Relaxed structures from a DFT study of the aqueous equilibrium [VO(H2O)5]²⁺ + NH3 ⇌ [VO(NH3)(H2O)4]²⁺ + H2O

They can include metastable forms and fragments. Learned potentials proposed many of the starting structures.

A dissolved species (11 H, 1 N, 5 O and 1 V atoms, charge +2, doublet), relaxed in B3LYP-D4 in a continuum of water:
18
pbc="F F F"
V -0.519 0.18 -0.347
N -1.149 -0.55 1.52
H -0.523 -1.266 1.903
H -1.226 0.191 2.224
H -2.074 -0.982 1.439
O -0.529 -1.769 -1.024
O 0.66 0.672 -1.971
O 1.479 -0.421 0.478
O -0.006 2.018 0.452
O -1.943 0.61 -0.867
H 0.702 2.035 1.118
H -0.847 -1.921 -1.931
H 2.272 -0.104 0.017
H 1.703 -0.422 1.423
H 0.304 -2.264 -0.935
H 1.185 -0.031 -2.393
H 1.239 1.451 -1.901
H -0.727 2.572 0.796

A dissolved species (9 H, 1 N, 4 O and 1 V atoms, charge +2, doublet), relaxed in B3LYP-D4 in a continuum of water:
15
pbc="F F F"
V -0.268 -0.021 -0.309
N 0.259 1.705 0.736
H 0.671 2.419 0.125
H -0.544 2.141 1.203
H 0.953 1.502 1.466
O -1.299 0.497 -1.363
O -1.292 -0.522 1.363
O -0.005 -2.023 -0.523
O 1.579 0.126 -1.127
H -1.846 0.13 1.828
H -1.759 -1.375 1.419
H -0.733 -2.64 -0.326
H 0.468 -2.384 -1.294
H 1.929 0.984 -1.428
H 1.887 -0.54 -1.769

A dissolved species (11 H, 1 N, 5 O and 1 V atoms, charge +2, doublet), relaxed in B3LYP-D4 in a continuum of water:
18
pbc="F F F"
V -0.501 0.222 -0.393
N -1.068 -0.509 1.494
H -0.823 -1.497 1.617
H -0.627 0.008 2.261
H -2.08 -0.435 1.63
O -0.445 -1.696 -1.162
O 0.671 0.768 -2.001
O 1.499 -0.332 0.411
O -0.037 2.067 0.417
O -1.938 0.598 -0.918
H 0.698 2.093 1.054
H 0.217 -2.298 -0.78
H 2.317 -0.242 -0.102
H 1.741 -0.722 1.265
H -1.284 -2.188 -1.195
H 1.125 0.074 -2.508
H 1.299 1.504 -1.897
H -0.764 2.583 0.807

A dissolved species (11 H, 1 N, 5 O and 1 V atoms, charge +2, doublet), relaxed in B3LYP-D4 in a continuum of water:
18
pbc="F F F"
V 0.467 -0.401 0.23
N 0.258 -0.637 -1.848
H -0.712 -0.807 -2.132
H 0.809 -1.431 -2.186
H 0.582 0.19 -2.361
O -1.131 -1.666 0.58
O -1.139 1.086 -0.162
O 0.186 0.294 2.152
O 1.707 1.218 -0.119
O 1.607 -1.466 0.451
H -1.015 -2.605 0.354
H -1.993 -1.396 0.218
H -1.559 1.35 -0.996
H -1.573 1.589 0.545
H -0.638 0.061 2.614
H 0.363 1.231 2.342
H 1.283 2.094 -0.125
H 2.498 1.296 0.441

A dissolved species (11 H, 1 N, 5 O and 1 V atoms, charge +2, doublet), relaxed in B3LYP-D4 in a continuum of water:
18
pbc="F F F"
V -0.486 0.212 -0.377
N -1.092 -0.474 1.513
H -1.513 -1.407 1.461
H -0.33 -0.527 2.196
H -1.801 0.15 1.911
O -0.351 -1.716 -1.11
O 0.663 0.788 -1.999
O 1.553 -0.256 0.43
O -0.074 2.071 0.421
O -1.932 0.516 -0.924
H 0.637 2.118 1.084
H 0.271 -2.322 -0.671
H 2.295 -0.275 -0.196
H 1.747 -0.937 1.094
H -1.183 -2.206 -1.228
H 1.182 0.11 -2.467
H 1.234 1.57 -1.911
H -0.82 2.584 0.775

A dissolved species (11 H, 1 N, 5 O and 1 V atoms, charge +2, doublet), relaxed in B3LYP-D4 in a continuum of water:
18
pbc="F F F"
V -0.488 0.214 -0.381
N -1.088 -0.548 1.482
H -0.423 -1.22 1.879
H -1.217 0.193 2.179
H -1.985 -1.036 1.398
O -0.485 -1.697 -1.162
O 0.656 0.744 -2.021
O 1.528 -0.414 0.37
O 0.06 2.027 0.451
O -1.919 0.66 -0.863
H 0.74 2.013 1.147
H 0.138 -2.331 -0.766
H 2.314 -0.101 -0.106
H 1.777 -0.438 1.309
H -1.341 -2.153 -1.229
H 1.072 0.037 -2.544
H 1.318 1.449 -1.92
H -0.657 2.6 0.775

A dissolved species with 12 outer waters (35 H, 1 N, 17 O and 1 V atoms, charge +2, doublet), relaxed in B3LYP-D4 in a continuum of water:
54
pbc="F F F"
V -1.621 1.163 -0.292
N -2.357 0.755 1.655
H -2.442 -0.251 1.843
H -1.749 1.15 2.378
H -3.283 1.168 1.79
O -1.528 -0.848 -0.7
O -0.345 1.492 -1.825
O 0.298 0.766 0.827
O -1.315 3.107 0.3
O -3.031 1.43 -0.97
H -0.421 3.327 0.665
H -0.617 -1.223 -0.888
H 1.035 0.484 0.24
H 0.37 0.159 1.61
H -1.912 -1.44 0.013
H -0.23 0.826 -2.568
H 0.524 1.956 -1.682
H -1.495 3.761 -0.434
O 1.229 3.313 1.187
H 1.567 3.71 2.004
H 1.098 2.354 1.363
O 0.85 -1.968 -1.049
H 1.551 -1.272 -0.978
H 1.014 -2.443 -1.878
O 0.259 -3.158 1.396
H 0.661 -4.042 1.574
H 0.557 -2.876 0.501
O -1.861 4.763 -1.708
H -1.55 4.355 -2.532
H -1.406 5.619 -1.671
O 1.333 -5.611 2.009
H 2.3 -5.649 1.928
H 1.015 -6.332 1.442
O 2.036 2.651 -1.352
H 2.402 3.312 -1.96
H 1.916 3.101 -0.486
O 3.456 -0.246 2.008
H 3.737 0.561 2.464
H 2.581 -0.471 2.402
O -2.567 -1.321 -3.258
H -2.673 -2.274 -3.404
H -2.352 -1.23 -2.303
O -0.14 -0.195 -3.845
H -0.994 -0.687 -3.752
H 0.55 -0.856 -3.684
O 0.863 -0.949 2.802
H 0.474 -0.944 3.689
H 0.646 -1.832 2.4
O -2.317 -2.333 1.332
H -2.97 -3.03 1.17
H -1.444 -2.791 1.439
O 2.61 0.028 -0.588
H 3.045 0.014 0.299
H 2.645 0.949 -0.924
